Relaxed structures from a DFT study of these cases:
- H2 adsorbed on a full inhibitor layer of HCOOH (bound by HCOOH → CHO2* + ½ H2; 7.6 per nm²) on bare Ru(0001)
- the reaction CHO2* + H2 → HCOOH + H* at a full inhibitor layer of HCOOH (bound by HCOOH → CHO2* + ½ H2; 7.6 per nm²) on bare Ru(0001)

They can include metastable forms and reference structures, such as a clean host or a free molecule. Learned potentials proposed many of the starting structures, and made any amorphous part.

A slab (C12H14O24Ru100), relaxed in r2SCAN+rVV10 with the first 50 atoms held:
150
Lattice="13.485 0 0 -6.7425 11.6784 0 0 0 25" pbc="T T F"
Ru 0 1.557 6
Ru 2.697 1.557 6
Ru 5.394 1.557 6
Ru 8.091 1.557 6
Ru 10.788 1.557 6
Ru -1.349 3.893 6
Ru 1.348 3.893 6
Ru 4.045 3.893 6
Ru 6.742 3.893 6
Ru 9.439 3.893 6
Ru -2.697 6.229 6
Ru 0 6.229 6
Ru 2.697 6.229 6
Ru 5.394 6.229 6
Ru 8.091 6.229 6
Ru -4.046 8.564 6
Ru -1.349 8.564 6
Ru 1.348 8.564 6
Ru 4.045 8.564 6
Ru 6.742 8.564 6
Ru -5.394 10.9 6
Ru -2.697 10.9 6
Ru 0 10.9 6
Ru 2.697 10.9 6
Ru 5.394 10.9 6
Ru 1.348 0.779 8.126
Ru 4.045 0.779 8.126
Ru 6.742 0.779 8.126
Ru 9.439 0.779 8.126
Ru 12.136 0.779 8.126
Ru 0 3.114 8.126
Ru 2.697 3.114 8.126
Ru 5.394 3.114 8.126
Ru 8.091 3.114 8.126
Ru 10.788 3.114 8.126
Ru -1.349 5.45 8.126
Ru 1.348 5.45 8.126
Ru 4.045 5.45 8.126
Ru 6.742 5.45 8.126
Ru 9.439 5.45 8.126
Ru -2.697 7.786 8.126
Ru 0 7.786 8.126
Ru 2.697 7.786 8.126
Ru 5.394 7.786 8.126
Ru 8.091 7.786 8.126
Ru -4.046 10.121 8.126
Ru -1.349 10.121 8.126
Ru 1.348 10.121 8.126
Ru 4.045 10.121 8.126
Ru 6.742 10.121 8.126
Ru 2.701 6.217 10.247
Ru 5.394 6.226 10.248
Ru 1.336 8.574 10.231
Ru 4.05 8.57 10.24
Ru 0.008 1.561 10.255
Ru 2.702 1.558 10.253
Ru 5.389 1.556 10.256
Ru 8.094 1.562 10.254
Ru 10.794 1.564 10.252
Ru -1.345 3.891 10.253
Ru 1.349 3.896 10.266
Ru 4.049 3.89 10.254
Ru 6.74 3.887 10.257
Ru 9.439 3.891 10.257
Ru -2.693 6.223 10.251
Ru 0.01 6.23 10.259
Ru 8.093 6.225 10.253
Ru -4.051 8.562 10.25
Ru -1.348 8.562 10.254
Ru 6.736 8.56 10.251
Ru -5.392 10.896 10.254
Ru -2.7 10.898 10.263
Ru -0.002 10.895 10.258
Ru 2.694 10.905 10.25
Ru 5.393 10.904 10.254
Ru 1.353 0.735 12.29
Ru 4.052 0.76 12.298
Ru 6.779 0.755 12.291
Ru 9.481 0.801 12.29
Ru 12.127 0.798 12.287
Ru 0.023 3.113 12.303
Ru 2.684 3.087 12.303
Ru 5.405 3.101 12.302
Ru 8.065 3.115 12.301
Ru 10.79 3.151 12.295
Ru 4.044 5.447 12.293
Ru 9.461 5.436 12.293
Ru -1.305 5.473 12.294
Ru 1.396 5.464 12.307
Ru 6.742 5.467 12.285
Ru -2.72 7.789 12.281
Ru -0.009 7.791 12.294
Ru 2.687 7.793 12.251
Ru 5.353 7.805 12.293
Ru 8.059 7.758 12.288
Ru -4.05 10.073 12.293
Ru -1.361 10.131 12.305
Ru 1.342 10.137 12.287
Ru 4.046 10.106 12.287
Ru 6.748 10.129 12.285
H 2.105 8.122 13.925
H 2.84 7.765 14.032
O 6.764 5.642 14.349
O -2.868 7.876 14.347
O 1.274 0.495 14.356
O 4.137 0.605 14.356
O 7.028 0.58 14.366
O 9.716 0.841 14.358
O 11.961 0.856 14.354
O 2.474 2.952 14.36
O 0.22 3.078 14.363
O 5.594 3.076 14.355
O 7.847 3.127 14.366
O 10.736 3.374 14.356
O 9.576 5.296 14.364
O 1.679 5.547 14.412
O 3.927 5.457 14.368
O -1.134 5.674 14.36
O 7.901 7.574 14.356
O -0.1 7.674 14.366
O 5.202 7.988 14.384
O -4.047 9.786 14.367
O 4.112 9.951 14.376
O -1.485 10.325 14.387
O 1.328 10.265 14.354
O 6.825 10.272 14.355
C 10.84 0.851 14.916
C 1.341 2.95 14.912
C 6.716 3.097 14.915
C 10.17 4.34 14.919
C 2.818 5.477 14.946
C 7.322 6.611 14.913
C -0.63 6.677 14.919
C -3.494 8.799 14.915
C 4.715 9.005 14.937
C -6.076 11.231 14.915
C -2.045 11.322 14.923
C 0.862 11.284 14.916
H 10.842 0.858 16.014
H 1.338 2.855 16.006
H 6.709 3.089 16.013
H 10.196 4.349 16.016
H 2.841 5.451 16.045
H 7.303 6.617 16.011
H -0.646 6.683 16.017
H -3.549 8.752 16.011
H 4.786 9.047 16.033
H -6.094 11.244 16.013
H -2.044 11.344 16.023
H 0.942 11.318 16.01

A slab (C12H14O24Ru100), relaxed in r2SCAN+rVV10 with the first 50 atoms held:
150
Lattice="13.485 0 0 -6.7425 11.6784 0 0 0 25" pbc="T T F"
Ru 0 1.557 6
Ru 2.697 1.557 6
Ru 5.394 1.557 6
Ru 8.091 1.557 6
Ru 10.788 1.557 6
Ru -1.349 3.893 6
Ru 1.348 3.893 6
Ru 4.045 3.893 6
Ru 6.742 3.893 6
Ru 9.439 3.893 6
Ru -2.697 6.229 6
Ru 0 6.229 6
Ru 2.697 6.229 6
Ru 5.394 6.229 6
Ru 8.091 6.229 6
Ru -4.046 8.564 6
Ru -1.349 8.564 6
Ru 1.348 8.564 6
Ru 4.045 8.564 6
Ru 6.742 8.564 6
Ru -5.394 10.9 6
Ru -2.697 10.9 6
Ru 0 10.9 6
Ru 2.697 10.9 6
Ru 5.394 10.9 6
Ru 1.348 0.779 8.126
Ru 4.045 0.779 8.126
Ru 6.742 0.779 8.126
Ru 9.439 0.779 8.126
Ru 12.136 0.779 8.126
Ru 0 3.114 8.126
Ru 2.697 3.114 8.126
Ru 5.394 3.114 8.126
Ru 8.091 3.114 8.126
Ru 10.788 3.114 8.126
Ru -1.349 5.45 8.126
Ru 1.348 5.45 8.126
Ru 4.045 5.45 8.126
Ru 6.742 5.45 8.126
Ru 9.439 5.45 8.126
Ru -2.697 7.786 8.126
Ru 0 7.786 8.126
Ru 2.697 7.786 8.126
Ru 5.394 7.786 8.126
Ru 8.091 7.786 8.126
Ru -4.046 10.121 8.126
Ru -1.349 10.121 8.126
Ru 1.348 10.121 8.126
Ru 4.045 10.121 8.126
Ru 6.742 10.121 8.126
Ru 5.399 6.223 10.244
Ru 1.347 8.566 10.239
Ru 4.042 8.568 10.248
Ru 2.693 10.909 10.249
Ru 0.007 1.561 10.256
Ru 2.7 1.558 10.255
Ru 5.389 1.555 10.256
Ru 8.092 1.56 10.254
Ru 10.793 1.564 10.254
Ru -1.346 3.891 10.255
Ru 1.349 3.898 10.266
Ru 4.047 3.887 10.251
Ru 6.74 3.887 10.256
Ru 9.44 3.891 10.258
Ru -2.692 6.224 10.253
Ru 0.005 6.229 10.258
Ru 2.702 6.224 10.252
Ru 8.093 6.226 10.253
Ru -4.052 8.562 10.251
Ru -1.346 8.563 10.254
Ru 6.736 8.562 10.25
Ru -5.394 10.897 10.256
Ru -2.701 10.898 10.264
Ru -0.001 10.891 10.258
Ru 5.392 10.903 10.255
Ru 2.685 7.792 12.246
Ru 1.349 0.737 12.295
Ru 6.779 0.75 12.294
Ru 4.05 0.761 12.299
Ru 9.478 0.802 12.291
Ru 12.124 0.798 12.289
Ru 0.025 3.117 12.305
Ru 2.684 3.093 12.303
Ru 5.405 3.1 12.301
Ru 8.065 3.115 12.3
Ru 10.79 3.153 12.298
Ru 4.052 5.446 12.282
Ru 9.461 5.437 12.293
Ru -1.305 5.476 12.299
Ru 1.398 5.478 12.301
Ru 6.744 5.466 12.284
Ru -2.721 7.791 12.283
Ru 0.003 7.791 12.292
Ru 5.347 7.801 12.283
Ru 8.054 7.761 12.288
Ru -4.053 10.075 12.295
Ru -1.364 10.132 12.305
Ru 1.351 10.123 12.288
Ru 4.034 10.104 12.284
Ru 6.742 10.129 12.288
O 6.764 5.638 14.347
O -2.876 7.879 14.348
O 1.319 10.241 14.348
O 1.255 0.496 14.36
O 4.13 0.609 14.357
O 7.029 0.563 14.364
O 9.706 0.836 14.357
O 11.949 0.853 14.358
O 2.483 2.999 14.362
O 0.23 3.11 14.368
O 5.594 3.073 14.353
O 7.848 3.121 14.364
O 10.738 3.382 14.36
O 9.572 5.301 14.362
O 3.955 5.484 14.353
O -1.119 5.69 14.363
O 1.717 5.679 14.389
O 7.874 7.585 14.357
O -0.089 7.694 14.354
O 5.115 7.944 14.365
O -4.059 9.787 14.368
O 4.033 9.91 14.364
O -1.496 10.327 14.387
O 6.796 10.274 14.359
C 10.827 0.842 14.919
C 1.353 2.997 14.917
C 6.716 3.09 14.914
C 10.168 4.348 14.921
C 2.853 5.589 14.929
C 7.306 6.614 14.913
C -0.615 6.701 14.914
C -3.505 8.801 14.916
C 4.598 8.94 14.925
C -6.101 11.233 14.918
C -2.054 11.325 14.924
C 0.857 11.26 14.91
H 10.827 0.84 16.016
H 1.354 2.915 16.012
H 6.709 3.078 16.012
H 10.192 4.359 16.018
H 2.873 5.613 16.029
H 7.281 6.622 16.01
H -0.632 6.713 16.012
H -3.561 8.754 16.012
H 4.62 8.952 16.023
H -6.122 11.248 16.016
H -2.052 11.346 16.023
H 0.933 11.289 16.006
H -1.107 3.029 16.473
H -1.16 2.993 17.217

A slab (C11H12O22Ru100), relaxed in r2SCAN+rVV10 with the first 50 atoms held:
145
Lattice="13.485 0 0 -6.7425 11.6784 0 0 0 25" pbc="T T F"
Ru 0 1.557 6
Ru 2.697 1.557 6
Ru 5.394 1.557 6
Ru 8.091 1.557 6
Ru 10.788 1.557 6
Ru -1.349 3.893 6
Ru 1.348 3.893 6
Ru 4.045 3.893 6
Ru 6.742 3.893 6
Ru 9.439 3.893 6
Ru -2.697 6.229 6
Ru 0 6.229 6
Ru 2.697 6.229 6
Ru 5.394 6.229 6
Ru 8.091 6.229 6
Ru -4.046 8.564 6
Ru -1.349 8.564 6
Ru 1.348 8.564 6
Ru 4.045 8.564 6
Ru 6.742 8.564 6
Ru -5.394 10.9 6
Ru -2.697 10.9 6
Ru 0 10.9 6
Ru 2.697 10.9 6
Ru 5.394 10.9 6
Ru 1.348 0.779 8.126
Ru 4.045 0.779 8.126
Ru 6.742 0.779 8.126
Ru 9.439 0.779 8.126
Ru 12.136 0.779 8.126
Ru 0 3.114 8.126
Ru 2.697 3.114 8.126
Ru 5.394 3.114 8.126
Ru 8.091 3.114 8.126
Ru 10.788 3.114 8.126
Ru -1.349 5.45 8.126
Ru 1.348 5.45 8.126
Ru 4.045 5.45 8.126
Ru 6.742 5.45 8.126
Ru 9.439 5.45 8.126
Ru -2.697 7.786 8.126
Ru 0 7.786 8.126
Ru 2.697 7.786 8.126
Ru 5.394 7.786 8.126
Ru 8.091 7.786 8.126
Ru -4.046 10.121 8.126
Ru -1.349 10.121 8.126
Ru 1.348 10.121 8.126
Ru 4.045 10.121 8.126
Ru 6.742 10.121 8.126
Ru 2.699 6.226 10.248
Ru 5.399 6.222 10.237
Ru 1.346 8.565 10.239
Ru 4.041 8.567 10.248
Ru 6.741 8.563 10.238
Ru 2.693 10.91 10.246
Ru 5.395 10.908 10.245
Ru 0.008 1.562 10.257
Ru 2.7 1.557 10.257
Ru 5.389 1.555 10.26
Ru 8.092 1.559 10.256
Ru 10.792 1.565 10.253
Ru -1.346 3.891 10.256
Ru 1.349 3.898 10.266
Ru 4.047 3.889 10.253
Ru 6.739 3.886 10.256
Ru 9.439 3.891 10.26
Ru -2.693 6.223 10.254
Ru 0.006 6.23 10.258
Ru 8.094 6.226 10.25
Ru -4.051 8.561 10.251
Ru -1.346 8.563 10.254
Ru -5.397 10.897 10.255
Ru -2.701 10.9 10.265
Ru 0 10.892 10.259
Ru 1.343 0.732 12.302
Ru 6.782 0.745 12.299
Ru 4.049 0.76 12.301
Ru 9.481 0.79 12.293
Ru 12.122 0.792 12.286
Ru 0.024 3.119 12.307
Ru 2.684 3.096 12.307
Ru 5.404 3.103 12.305
Ru 8.062 3.113 12.302
Ru 10.787 3.15 12.3
Ru 9.455 5.438 12.296
Ru -1.306 5.476 12.299
Ru 1.402 5.482 12.302
Ru 4.053 5.463 12.288
Ru 6.737 5.468 12.28
Ru -2.724 7.79 12.284
Ru 0.005 7.791 12.293
Ru 2.718 7.81 12.275
Ru 5.353 7.807 12.268
Ru 8.042 7.766 12.283
Ru -4.057 10.075 12.296
Ru -1.364 10.13 12.307
Ru 1.363 10.12 12.293
Ru 4.045 10.097 12.274
Ru 6.719 10.121 12.292
H 4.035 8.589 13.421
O 1.231 0.465 14.363
O 7.034 0.55 14.371
O 4.129 0.602 14.359
O 9.72 0.784 14.374
O 11.958 0.838 14.362
O 2.481 3 14.366
O 0.227 3.108 14.369
O 5.584 3.077 14.357
O 7.837 3.122 14.369
O 10.718 3.374 14.362
O 9.556 5.299 14.367
O 3.957 5.583 14.371
O -1.128 5.692 14.362
O 1.711 5.676 14.388
O 6.715 5.66 14.354
O 7.784 7.628 14.36
O -0.098 7.697 14.354
O -2.903 7.874 14.352
O -4.076 9.787 14.367
O 1.36 10.244 14.362
O -1.499 10.319 14.388
O 6.733 10.261 14.364
C 10.843 0.834 14.931
C 1.349 2.999 14.919
C 6.706 3.092 14.918
C 10.151 4.344 14.923
C 2.844 5.647 14.937
C 7.243 6.644 14.92
C -0.625 6.704 14.913
C -3.528 8.799 14.917
C -6.138 11.207 14.918
C -2.056 11.317 14.925
C 0.868 11.252 14.921
H 10.849 0.861 16.029
H 1.348 2.917 16.015
H 6.698 3.079 16.016
H 10.177 4.354 16.02
H 2.854 5.694 16.035
H -0.645 6.719 16.011
H 7.214 6.656 16.018
H -3.59 8.752 16.013
H -6.15 11.217 16.016
H -2.055 11.337 16.025
H 0.928 11.279 16.017
